Relaxed structures: Cmcm HfGe2(001) on C2/c Nb2O5(100)

3 cells of HfGe2(001) on 3 of Nb2O5(100), with [1-10] along [011]; the film is strained by +0.6% and −4.9% in the plane and +1.8% along its normal. The learned potential PET-MAD placed the film on the substrate, for up to three pairs of terminations. DFT then relaxed up to 6 Å on each side of the interface, with the rest of the substrate held and the rest of the film rigid, and the same atoms of each slab alone.

The interface (42 Ge, 21 Hf, 36 Nb and 90 O atoms), relaxed in r2SCAN+rVV10:
189
Lattice="4.868 5.5447 0 -9.7361 5.5447 0 0 0 44.8" pbc="T T F"
O -0.14 2.349 6.786
O -4.726 5.122 6.79
O 0.142 5.122 6.79
O -5.008 7.894 6.786
O -0.14 7.894 6.786
O -4.726 10.666 6.79
Nb -1.086 0.767 7.588
O -2.537 2.125 7.571
Nb -3.791 3.539 7.586
Nb 1.077 3.539 7.586
O -7.199 4.896 7.569
O -2.331 4.896 7.569
O 2.537 4.896 7.569
Nb -5.954 6.312 7.588
Nb -1.086 6.312 7.588
O -7.405 7.67 7.571
O -2.537 7.67 7.571
Nb -3.791 9.084 7.586
O -0.515 0.87 9.378
O -4.355 3.641 9.379
O 0.513 3.641 9.379
O -5.383 6.415 9.378
O -0.515 6.415 9.378
O -4.355 9.186 9.379
O -2.154 2.777 10.714
O -7.583 5.55 10.715
O -2.716 5.55 10.715
O 2.153 5.55 10.715
O -7.022 8.322 10.714
O -2.154 8.322 10.714
Nb -1.183 1.32 11.116
Nb -3.684 4.093 11.116
Nb 1.184 4.093 11.116
Nb -6.051 6.865 11.116
Nb -1.183 6.865 11.116
Nb -3.684 9.637 11.116
O 0.352 2.2 11.922
O -5.22 4.972 11.922
O -0.352 4.972 11.922
O -4.516 7.744 11.922
O 0.352 7.744 11.922
O -5.22 10.517 11.922
O -2.786 3.915 13.013
O 2.082 3.915 13.013
O -6.95 6.687 13.013
O -2.082 6.687 13.013
O 2.786 6.687 13.013
O -2.786 9.459 13.013
Nb 1.259 2.033 13.829
Nb -6.127 4.805 13.829
Nb -1.259 4.805 13.829
Nb 3.609 4.805 13.829
Nb -3.609 7.578 13.829
Nb 1.259 7.578 13.829
O 0.276 0.571 14.211
O -5.144 3.344 14.211
O -0.276 3.344 14.211
O -4.592 6.116 14.211
O 0.276 6.116 14.211
O -5.144 8.888 14.211
O -2.92 2.5 15.55
O 1.948 2.5 15.55
O -6.816 5.272 15.55
O -1.948 5.272 15.55
O 2.92 5.272 15.55
O -2.92 8.045 15.55
O -0.276 1.657 16.89
O -4.592 4.429 16.89
O 0.276 4.429 16.89
O -5.144 7.201 16.89
O -0.276 7.201 16.89
O -4.592 9.974 16.89
Nb -3.609 2.967 17.272
Nb 1.259 2.967 17.272
Nb -6.127 5.739 17.272
Nb -1.259 5.739 17.272
Nb 3.609 5.739 17.272
Nb -3.609 8.512 17.272
O -2.082 3.858 18.087
O 2.786 3.858 18.087
O -7.654 6.63 18.087
O -2.786 6.63 18.087
O 2.082 6.63 18.087
O -2.082 9.403 18.087
O -4.518 2.787 19.165
O 0.364 2.819 19.2
O -5.237 5.598 19.189
O -0.343 5.569 19.184
O 4.519 5.581 19.199
O -4.5 8.346 19.202
Nb -6.066 3.674 19.911
Nb -1.184 3.711 19.999
Nb -8.54 6.48 19.975
Nb -3.71 6.478 20.038
Nb 1.204 6.457 19.955
Nb -6.046 9.25 19.983
O -2.734 5.001 20.315
O -2.145 2.234 20.391
O -7.59 5.004 20.408
O 2.16 4.986 20.415
O -6.97 7.757 20.385
O -2.164 7.772 20.404
O -5.27 4.162 21.603
O 0.599 1.517 21.729
O 0.507 6.931 21.686
O -0.712 4.28 21.794
O -5.357 9.62 21.76
O -4.194 6.73 21.914
O -6.862 6.111 23.113
O 2.831 6.089 23.199
O -2.739 8.715 23.218
Nb -6.027 4.326 23.275
Nb 1.368 1.609 23.453
O -2.694 3.176 23.492
Nb 3.855 4.612 23.484
Nb 1.054 7.106 23.463
Nb -1.231 4.29 23.617
Nb -3.695 7.173 23.687
O 2.304 3.432 23.846
O -0.363 8.199 23.958
O -0.05 2.867 24.14
O 0.487 5.376 24.147
O -9.232 5.585 24.133
O -4.727 5.239 24.298
O -2.131 6.021 24.27
O -5.06 8.278 24.432
Hf 1.246 4.076 25.622
Ge -4.552 5.37 26.281
Ge 3.679 5.483 26.431
Hf -1.984 6.299 26.418
Ge -7.784 7.06 26.413
Ge -2.515 9.153 26.407
Ge -1.337 3.53 26.479
Ge 0.694 7.334 26.49
Hf -5.145 8.092 26.492
Ge 2.55 3.19 28.216
Ge -4.248 10.09 28.181
Hf -0.071 1.844 28.257
Hf -3.309 3.731 28.312
Ge -0.4 5.015 28.253
Hf -6.522 5.556 28.284
Ge 2.163 6.352 28.299
Ge -1.013 8.261 28.255
Ge -3.811 6.769 28.415
Ge -1.356 3.386 30.186
Ge -4.633 5.19 30.228
Ge 3.868 5.505 30.202
Ge -7.868 7.056 30.194
Hf -5.225 8.248 30.232
Ge -2.634 9.22 30.222
Hf 1.278 4.535 30.304
Hf -1.933 6.376 30.275
Ge 0.622 7.382 30.271
Hf -0.052 1.856 32.137
Ge 2.602 3.076 32.138
Hf -3.298 3.704 32.137
Ge -0.644 4.924 32.138
Hf -6.543 5.552 32.137
Ge 2.224 6.438 32.137
Ge -3.889 6.773 32.138
Ge -1.021 8.286 32.137
Ge -4.267 10.134 32.137
Ge -1.39 3.31 34.028
Hf 1.289 4.574 34.013
Ge -4.635 5.158 34.028
Hf -1.956 6.423 34.013
Ge -7.88 7.006 34.028
Hf -5.201 8.271 34.013
Ge 3.884 5.529 34.056
Ge 0.638 7.377 34.056
Ge -2.607 9.226 34.056
Ge 2.59 3.041 35.887
Ge -0.655 4.89 35.887
Ge -3.901 6.738 35.887
Hf -0.051 1.89 35.996
Hf -3.297 3.738 35.996
Hf -6.542 5.587 35.996
Ge 2.244 6.454 36.062
Ge -1.002 8.303 36.062
Ge -4.247 10.151 36.062
Hf 1.267 4.521 37.709
Hf -1.978 6.369 37.709
Hf -5.224 8.217 37.709
Ge 3.89 5.505 37.892
Ge 0.645 7.353 37.892
Ge -2.6 9.202 37.892
Ge -1.313 3.626 38.003
Ge -4.558 5.474 38.003
Ge -7.803 7.322 38.003

The strained slab of Cmcm HfGe2(001) alone (42 Ge and 21 Hf atoms), relaxed in r2SCAN+rVV10:
63
Lattice="4.868 5.5447 0 -9.7361 5.5447 0 0 0 25.6" pbc="T T F"
Ge -1.253 3.655 6.991
Ge -4.498 5.503 6.99
Ge -7.744 7.351 6.99
Ge 3.943 5.545 7.053
Ge 0.698 7.393 7.053
Ge -2.547 9.242 7.053
Hf 1.327 4.538 7.231
Hf -1.918 6.386 7.231
Hf -5.164 8.235 7.231
Hf -0.005 1.932 8.926
Hf -3.251 3.78 8.926
Hf -6.496 5.628 8.926
Ge 2.295 6.496 8.879
Ge -0.95 8.345 8.879
Ge -4.195 10.193 8.879
Ge 2.675 3.115 9.048
Ge -0.571 4.963 9.048
Ge -3.816 6.811 9.048
Ge -1.345 3.377 10.882
Hf 1.339 4.606 10.922
Ge -4.591 5.226 10.882
Ge 3.921 5.577 10.872
Hf -1.906 6.454 10.922
Ge -7.836 7.074 10.882
Ge 0.675 7.426 10.872
Hf -5.151 8.303 10.922
Ge -2.57 9.274 10.872
Hf -0.005 1.905 12.8
Ge 2.649 3.125 12.8
Hf -3.25 3.753 12.8
Ge -0.596 4.974 12.8
Hf -6.495 5.602 12.8
Ge 2.272 6.487 12.799
Ge -3.841 6.822 12.8
Ge -0.973 8.335 12.799
Ge -4.219 10.183 12.799
Ge -1.342 3.359 14.691
Hf 1.337 4.624 14.675
Ge -4.587 5.207 14.691
Ge 3.931 5.578 14.718
Hf -1.908 6.472 14.675
Ge -7.833 7.056 14.691
Ge 0.686 7.427 14.718
Hf -5.154 8.32 14.675
Ge -2.559 9.275 14.718
Ge 2.638 3.091 16.549
Ge -0.608 4.939 16.549
Ge -3.853 6.787 16.549
Hf -0.003 1.939 16.658
Hf -3.249 3.788 16.658
Hf -6.494 5.636 16.658
Ge 2.291 6.504 16.724
Ge -0.954 8.352 16.724
Ge -4.199 10.2 16.724
Hf 1.315 4.57 18.371
Hf -1.931 6.418 18.371
Hf -5.176 8.267 18.371
Ge 3.938 5.554 18.555
Ge 0.693 7.403 18.555
Ge -2.553 9.251 18.555
Ge -1.265 3.675 18.665
Ge -4.51 5.523 18.665
Ge -7.755 7.372 18.665
